Relaxed structures: R-3m TlBiTe2(0001) on P63/mmc MoTe2(0001)

4 cells of TlBiTe2(0001) on 7 of MoTe2(0001), with [11-20] along [5-4-10]; the film is strained by +3.5% and +3.5% in the plane and −5.7% along its normal. The learned potential PET-MAD placed the film on the substrate, for up to three pairs of terminations. DFT then relaxed up to 6 Å on each side of the interface, with the rest of the substrate held and the rest of the film rigid, and the same atoms of each slab alone.

The interface (12 Bi, 28 Mo, 80 Te and 12 Tl atoms), relaxed in r2SCAN+rVV10:
132
Lattice="-1.7729 9.2123 0 -7.0916 -6.1415 0 0 0 64" pbc="T T F"
Te -7.097 -2.047 7.265
Te -3.551 -2.047 7.265
Te -5.324 1.024 7.265
Te -1.778 1.024 7.265
Te -7.097 4.094 7.265
Te -3.551 4.094 7.265
Te -1.778 7.165 7.265
Mo -7.099 -4.094 9.054
Mo -5.326 -1.023 9.054
Mo -1.78 -1.023 9.054
Mo -7.099 2.048 9.054
Mo -3.553 2.048 9.054
Mo -5.326 5.119 9.054
Mo -1.78 5.119 9.054
Te -7.098 -2.047 10.848
Te -3.552 -2.047 10.848
Te -5.325 1.023 10.848
Te -1.779 1.023 10.848
Te -7.098 4.094 10.848
Te -3.552 4.094 10.848
Te -1.779 7.165 10.848
Te -7.092 -4.094 14.326
Te -5.319 -1.024 14.326
Te -1.773 -1.024 14.326
Te -7.092 2.047 14.326
Te -3.546 2.047 14.326
Te -5.319 5.118 14.326
Te -1.773 5.118 14.326
Mo -7.092 -2.047 16.122
Mo -3.546 -2.047 16.122
Mo -5.319 1.024 16.122
Mo -1.773 1.024 16.122
Mo -7.092 4.094 16.122
Mo -3.546 4.094 16.122
Mo -1.773 7.165 16.122
Te -7.092 -4.094 17.917
Te -5.319 -1.024 17.917
Te -1.773 -1.024 17.917
Te -7.092 2.047 17.917
Te -3.546 2.047 17.917
Te -5.319 5.118 17.917
Te -1.773 5.118 17.917
Te -7.092 -2.047 21.446
Te -3.546 -2.047 21.446
Te -5.319 1.024 21.446
Te -1.773 1.024 21.446
Te -7.092 4.094 21.446
Te -3.546 4.094 21.446
Te -1.773 7.165 21.446
Mo -7.092 -4.094 23.241
Mo -5.319 -1.024 23.241
Mo -1.773 -1.024 23.241
Mo -7.092 2.047 23.241
Mo -3.546 2.047 23.241
Mo -5.319 5.118 23.241
Mo -1.773 5.118 23.241
Te -7.092 -2.047 25.037
Te -3.546 -2.047 25.037
Te -5.319 1.024 25.037
Te -1.773 1.024 25.037
Te -7.092 4.094 25.037
Te -3.546 4.094 25.037
Te -1.773 7.165 25.037
Te -7.069 -4.116 28.526
Te -5.288 -1.033 28.52
Te -1.75 -1.029 28.54
Te -7.073 2.035 28.525
Te -3.528 2.04 28.535
Te -5.304 5.114 28.529
Te -1.74 5.111 28.529
Mo -7.046 -2.07 30.309
Mo -3.531 -2.054 30.329
Mo -5.314 1.003 30.322
Mo -1.751 1.021 30.332
Mo -7.072 4.071 30.323
Mo -3.527 4.099 30.315
Mo -1.743 7.16 30.328
Te -7.059 -4.104 32.126
Te -5.299 -1.035 32.132
Te -1.753 -1.03 32.119
Te -7.07 2.035 32.137
Te -3.547 2.055 32.094
Te -5.304 5.109 32.116
Te -1.723 5.095 32.086
Tl -2.094 1.185 35.063
Tl -3.164 5.882 35.087
Te -4.816 0.711 36.674
Te -1.273 3.812 36.701
Te -5.784 5.308 36.715
Te -2.099 8.373 36.756
Bi -3.081 -1.315 38.344
Bi -3.955 3.269 38.325
Bi -6.593 -4.385 38.516
Bi -7.498 0.209 38.507
Te -5.694 -1.851 40.13
Te -2.182 1.229 40.099
Te -6.596 2.761 40.122
Te -3.033 5.828 40.094
Tl -4.816 0.728 42.175
Tl -1.27 3.798 42.175
Tl -5.702 5.334 42.175
Tl -2.156 8.404 42.175
Te -6.586 -4.388 44.175
Te -3.04 -1.318 44.175
Te -7.473 0.218 44.175
Te -3.927 3.289 44.175
Bi -5.702 -1.83 45.856
Bi -2.156 1.241 45.856
Bi -6.588 2.777 45.856
Bi -3.042 5.847 45.856
Te -4.813 0.731 47.531
Te -1.267 3.802 47.531
Te -5.699 5.337 47.531
Te -2.153 8.408 47.531
Tl -6.589 -4.39 49.538
Tl -3.043 -1.32 49.538
Tl -7.475 0.216 49.538
Tl -3.929 3.287 49.538
Te -5.7 -1.829 51.538
Te -2.154 1.241 51.538
Te -6.586 2.777 51.538
Te -3.04 5.848 51.538
Bi -4.786 0.732 53.164
Bi -5.673 5.338 53.164
Bi -1.236 3.804 53.328
Bi -2.123 8.41 53.328
Te -3.012 -1.313 54.948
Te -3.899 3.293 54.948
Te -6.607 -4.393 54.952
Te -7.494 0.214 54.952
Tl -2.132 1.247 56.768
Tl -3.018 5.853 56.768

The strained slab of R-3m TlBiTe2(0001) alone (12 Bi, 24 Te and 12 Tl atoms), relaxed in r2SCAN+rVV10:
48
Lattice="-1.7729 9.2123 0 -7.0916 -6.1415 0 0 0 35.84" pbc="T T F"
Tl -2.195 1.209 7
Tl -3.082 5.815 7
Te -4.784 0.715 8.82
Te -1.301 3.769 8.803
Te -5.67 5.321 8.82
Te -2.187 8.375 8.803
Bi -3.049 -1.329 10.438
Bi -3.935 3.277 10.438
Bi -6.622 -4.401 10.606
Bi -7.508 0.205 10.606
Te -5.727 -1.859 12.206
Te -2.126 1.223 12.211
Te -6.614 2.747 12.206
Te -3.013 5.829 12.211
Tl -4.814 0.713 14.275
Tl -1.268 3.784 14.275
Tl -5.7 5.319 14.275
Tl -2.155 8.39 14.275
Te -6.584 -4.403 16.275
Te -3.038 -1.332 16.275
Te -7.471 0.203 16.275
Te -3.925 3.274 16.275
Bi -5.7 -1.844 17.956
Bi -2.154 1.226 17.956
Bi -6.586 2.762 17.956
Bi -3.04 5.832 17.956
Te -4.811 0.716 19.631
Te -1.265 3.787 19.631
Te -5.697 5.322 19.631
Te -2.152 8.393 19.631
Tl -6.587 -4.405 21.637
Tl -3.041 -1.335 21.637
Tl -7.473 0.201 21.637
Tl -3.927 3.272 21.637
Te -5.698 -1.844 23.637
Te -2.152 1.226 23.637
Te -6.584 2.762 23.637
Te -3.038 5.833 23.637
Bi -4.784 0.717 25.264
Bi -5.671 5.324 25.264
Bi -1.234 3.789 25.428
Bi -2.121 8.396 25.428
Te -3.01 -1.328 27.048
Te -3.897 3.278 27.048
Te -6.605 -4.407 27.052
Te -7.492 0.199 27.052
Tl -2.13 1.232 28.868
Tl -3.016 5.838 28.868
